Relaxed structures: Pm-3m BaSnO3(110) on P2/c ScNbO4(110)

3 cells of BaSnO3(110) on 2 of ScNbO4(110), with [1-1-1] along [1-10]; the film is strained by +4.3% and +0.7% in the plane and −1.3% along its normal. The learned potential PET-MAD placed the film on the substrate, for up to three pairs of terminations. DFT then relaxed up to 6 Å on each side of the interface, with the rest of the substrate held and the rest of the film rigid, and the same atoms of each slab alone.

The interface (21 Ba, 20 Nb, 143 O, 20 Sc and 21 Sn atoms), relaxed in r2SCAN+rVV10:
225
Lattice="-0.0962 7.4417 0 -10.1778 0 0 0 0 51.84" pbc="T T F"
O -6.346 0.839 6.51
O -1.257 0.839 6.51
O -5.863 4.289 6.566
O -0.774 4.289 6.566
Sc -6.095 6.288 7.147
Sc -1.007 6.288 7.147
Nb -6.355 2.581 7.242
Nb -1.267 2.581 7.242
O -8.081 2.981 7.635
O -2.992 2.981 7.635
O -9.42 6.882 7.744
O -4.331 6.882 7.744
O -5.469 2.303 8.883
O -0.38 2.303 8.883
O -7.075 5.982 8.877
O -1.986 5.982 8.877
Sc -8.775 3.164 9.509
Sc -3.687 3.164 9.509
Nb -8.751 6.907 9.458
Nb -3.662 6.907 9.458
O -7.917 1.176 9.709
O -2.828 1.176 9.709
O -9.678 4.988 9.744
O -4.59 4.988 9.744
O -5.284 7.287 10.534
O -0.195 7.287 10.534
O -7.025 3.673 10.583
O -1.936 3.673 10.583
Sc -6.198 1.618 10.802
Sc -1.109 1.618 10.802
Nb -6.206 5.343 10.811
Nb -1.117 5.343 10.811
O -7.813 6.351 11.317
O -2.724 6.351 11.317
O -9.569 2.643 11.437
O -4.48 2.643 11.437
O -5.443 5.283 12.523
O -0.355 5.283 12.523
O -7.155 1.581 12.618
O -2.066 1.581 12.618
Nb -8.761 2.604 13.132
Nb -3.672 2.604 13.132
Sc -8.809 6.321 13.136
Sc -3.72 6.321 13.136
O -9.7 0.673 13.389
O -4.611 0.673 13.389
O -7.988 4.303 13.355
O -2.899 4.303 13.355
O -5.278 2.946 14.225
O -0.19 2.946 14.225
O -7.086 6.758 14.259
O -1.998 6.758 14.259
Nb -6.217 1.015 14.482
Nb -1.128 1.015 14.482
Sc -6.265 4.74 14.479
Sc -1.176 4.74 14.479
O -7.823 2.038 14.996
O -2.734 2.038 14.996
O -9.631 5.778 15.091
O -4.542 5.778 15.091
O -5.443 0.959 16.195
O -0.354 0.959 16.195
O -7.251 4.699 16.289
O -2.163 4.699 16.289
Sc -8.809 1.997 16.807
Sc -3.72 1.997 16.807
Nb -8.857 5.722 16.804
Nb -3.769 5.722 16.804
O -8.084 7.421 17.027
O -2.995 7.421 17.027
O -9.796 3.791 17.061
O -4.707 3.791 17.061
O -7.086 2.433 17.931
O -1.998 2.433 17.931
O -5.375 6.064 17.897
O -0.286 6.064 17.897
Sc -6.265 0.416 18.15
Sc -1.176 0.416 18.15
Nb -6.313 4.132 18.154
Nb -1.224 4.132 18.154
O -7.919 5.156 18.668
O -2.83 5.156 18.668
O -9.631 1.454 18.763
O -4.542 1.454 18.763
O -7.367 0.292 19.892
O -5.569 4.087 19.872
O -0.453 4.124 19.873
O -2.072 0.38 19.994
Nb -3.656 1.409 20.413
Nb -8.943 1.35 20.537
Sc -3.777 5.072 20.477
Sc -8.935 5.198 20.451
O -4.772 6.858 20.519
O -8.216 3.106 20.668
O -2.911 3.113 20.706
O -9.846 6.959 21.024
O -5.312 1.721 21.359
O -2.124 5.599 21.591
Nb -6.319 7.197 21.601
O -0.311 1.747 21.741
Sc -6.457 3.355 21.69
O -7.304 5.516 21.714
Sc -1.206 3.625 21.837
Nb -1.421 7.286 22.112
O -7.542 1.08 22.318
O -2.965 0.847 22.368
O -4.687 4.414 22.381
O -9.736 4.668 22.488
O -5.412 7.122 23.182
O -2.154 3.65 23.643
O -7.112 3.653 23.635
Nb -8.433 4.919 23.814
Nb -3.962 3.638 23.887
O -1.514 7.016 23.927
O -4.891 2.041 24.181
Sc -6.76 0.949 24.265
O -8.025 6.647 24.342
Sc -3.596 0.326 24.414
O -9.291 4.423 25.439
O -4.221 4.641 25.436
O -2.749 1.805 25.574
O -5.503 7.367 25.655
O -7.564 1.872 25.789
Ba -1.643 4.468 26.591
O -3.123 6.808 26.706
Sn -8.44 3.256 26.927
Sn -5.079 5.867 26.912
Sn -1.695 0.909 27.01
O -10.202 2.058 27.01
Ba -5.123 2.228 27.03
O -6.78 4.645 27.001
Ba -8.467 7.006 26.956
O -0.793 6.993 28.212
O -9.364 4.54 28.299
O -4.194 4.601 28.322
O -2.573 2.048 28.428
O -5.877 7.113 28.401
O -7.63 2.14 28.483
Sn -6.723 0.863 29.821
Ba -10.125 2.118 29.816
O -5.063 2.146 29.842
Sn -3.366 3.36 29.804
Ba -6.785 4.582 29.799
O -1.687 4.581 29.801
Sn -10.188 5.792 29.763
O -8.492 7.016 29.789
Ba -3.416 7.027 29.824
O -7.592 2.098 31.235
O -2.504 2.098 31.235
O -9.321 4.579 31.235
O -4.232 4.579 31.235
O -5.96 7.059 31.235
O -0.871 7.059 31.235
Sn -1.639 0.858 32.674
O -10.137 2.098 32.674
Ba -5.048 2.098 32.674
Sn -8.457 3.338 32.674
O -6.776 4.579 32.674
Ba -1.688 4.579 32.674
Sn -5.096 5.819 32.674
Ba -8.505 7.059 32.674
O -3.416 7.059 32.674
O -7.592 2.098 34.112
O -2.504 2.098 34.112
O -9.321 4.579 34.112
O -4.232 4.579 34.112
O -5.96 7.059 34.112
O -0.871 7.059 34.112
Sn -6.728 0.858 35.551
Ba -10.137 2.098 35.551
O -5.048 2.098 35.551
Sn -3.368 3.338 35.551
Ba -6.776 4.579 35.551
O -1.688 4.579 35.551
Sn -10.185 5.819 35.551
O -8.505 7.059 35.551
Ba -3.416 7.059 35.551
O -7.592 2.098 36.99
O -2.504 2.098 36.99
O -9.321 4.579 36.99
O -4.232 4.579 36.99
O -5.96 7.059 36.99
O -0.871 7.059 36.99
Sn -1.639 0.858 38.429
O -10.137 2.098 38.429
Ba -5.048 2.098 38.429
Sn -8.457 3.338 38.429
O -6.776 4.579 38.429
Ba -1.688 4.579 38.429
Sn -5.096 5.819 38.429
Ba -8.505 7.059 38.429
O -3.416 7.059 38.429
O -7.592 2.098 39.868
O -2.504 2.098 39.868
O -9.321 4.579 39.868
O -4.232 4.579 39.868
O -5.96 7.059 39.868
O -0.871 7.059 39.868
Sn -6.725 0.849 41.317
Ba -10.114 2.071 41.27
O -5.065 2.117 41.327
Sn -3.364 3.33 41.317
Ba -6.753 4.551 41.27
O -1.704 4.598 41.327
Sn -10.182 5.81 41.317
Ba -3.393 7.032 41.27
O -8.522 7.079 41.327
O -2.426 1.989 42.554
O -9.243 4.47 42.554
O -5.883 6.95 42.554
O -7.498 1.96 42.956
O -4.137 4.441 42.956
O -0.777 6.921 42.956
Sn -1.674 0.906 44.094
O -9.978 1.874 44.145
Sn -8.491 3.387 44.094
O -6.618 4.354 44.145
Sn -5.131 5.867 44.094
O -3.257 6.835 44.145
Ba -4.965 1.928 44.339
Ba -1.604 4.408 44.339
Ba -8.421 6.889 44.339
O -2.562 2.131 45.332
O -9.379 4.612 45.332
O -6.019 7.093 45.332

The strained slab of Pm-3m BaSnO3(110) alone (21 Ba, 63 O and 21 Sn atoms), relaxed in r2SCAN+rVV10:
105
Lattice="-0.0962 7.4417 0 -10.1778 0 0 0 0 33.6" pbc="T T F"
O -2.571 2.117 7.014
O -9.388 4.598 7.014
O -6.027 7.078 7.014
Ba -4.985 1.925 8.002
Ba -1.625 4.404 8.001
Ba -8.442 6.886 8.001
O -10.013 1.893 8.223
O -6.652 4.373 8.223
O -3.291 6.853 8.223
Sn -1.696 0.907 8.258
Sn -8.514 3.388 8.258
Sn -5.153 5.869 8.258
O -7.524 1.973 9.412
O -4.163 4.454 9.412
O -0.801 6.935 9.412
O -2.451 1.995 9.796
O -9.268 4.476 9.796
O -5.907 6.957 9.796
Sn -6.746 0.85 11.03
O -5.08 2.111 11.033
Sn -3.385 3.331 11.03
O -1.72 4.591 11.033
Sn -10.203 5.811 11.03
O -8.537 7.071 11.033
Ba -10.134 2.069 11.075
Ba -6.774 4.55 11.076
Ba -3.413 7.031 11.076
O -7.611 2.095 12.484
O -2.522 2.095 12.484
O -9.339 4.576 12.484
O -4.25 4.576 12.484
O -5.979 7.056 12.484
O -0.89 7.056 12.484
Sn -1.658 0.855 13.923
O -10.155 2.095 13.923
Ba -5.066 2.095 13.923
Sn -8.475 3.335 13.923
O -6.795 4.576 13.923
Ba -1.706 4.576 13.923
Sn -5.115 5.816 13.923
Ba -8.523 7.056 13.923
O -3.434 7.056 13.923
O -7.611 2.095 15.362
O -2.522 2.095 15.362
O -9.339 4.576 15.362
O -4.25 4.576 15.362
O -5.979 7.056 15.362
O -0.89 7.056 15.362
Sn -6.747 0.855 16.801
Ba -10.155 2.095 16.801
O -5.066 2.095 16.801
Sn -3.386 3.335 16.801
Ba -6.795 4.576 16.801
O -1.706 4.576 16.801
Sn -10.203 5.816 16.801
O -8.523 7.056 16.801
Ba -3.434 7.056 16.801
O -7.611 2.095 18.24
O -2.522 2.095 18.24
O -9.339 4.576 18.24
O -4.25 4.576 18.24
O -5.979 7.056 18.24
O -0.89 7.056 18.24
Sn -1.658 0.855 19.678
O -10.155 2.095 19.678
Ba -5.066 2.095 19.678
Sn -8.475 3.335 19.678
O -6.795 4.576 19.678
Ba -1.706 4.576 19.678
Sn -5.115 5.816 19.678
Ba -8.523 7.056 19.678
O -3.434 7.056 19.678
O -7.611 2.095 21.117
O -2.522 2.095 21.117
O -9.339 4.576 21.117
O -4.25 4.576 21.117
O -5.979 7.056 21.117
O -0.89 7.056 21.117
Ba -10.132 2.068 22.519
Ba -6.772 4.548 22.519
Ba -3.411 7.029 22.519
Sn -6.743 0.846 22.566
O -5.083 2.114 22.576
Sn -3.383 3.327 22.566
O -1.723 4.595 22.576
Sn -10.2 5.807 22.566
O -8.54 7.076 22.576
O -2.444 1.986 23.803
O -9.261 4.467 23.803
O -5.901 6.947 23.803
O -7.516 1.957 24.206
O -4.156 4.438 24.206
O -0.795 6.918 24.206
Sn -1.692 0.903 25.343
Sn -8.51 3.384 25.343
Sn -5.149 5.864 25.343
O -9.997 1.871 25.395
O -6.636 4.351 25.395
O -3.276 6.832 25.395
Ba -4.983 1.925 25.588
Ba -1.623 4.405 25.588
Ba -8.44 6.886 25.588
O -2.581 2.128 26.581
O -9.398 4.609 26.581
O -6.037 7.09 26.581
